Relaxed crystal structures

KCuTe2 (P21/c), relaxed in r2SCAN+rVV10:
{"group": "P2_1/c", "cell": {"a": 5.981, "b": 5.978, "c": 14.774, "beta": 103.5}, "sites": [["K", "4e", 0.2029, 0.2647, 0.945], ["Cu", "4e", 0.7479, 0.1057, 0.7499], ["Te", "4e", 0.9692, 0.7724, 0.8397], ["Te", "4e", 0.6353, 0.4376, 0.8408]]}
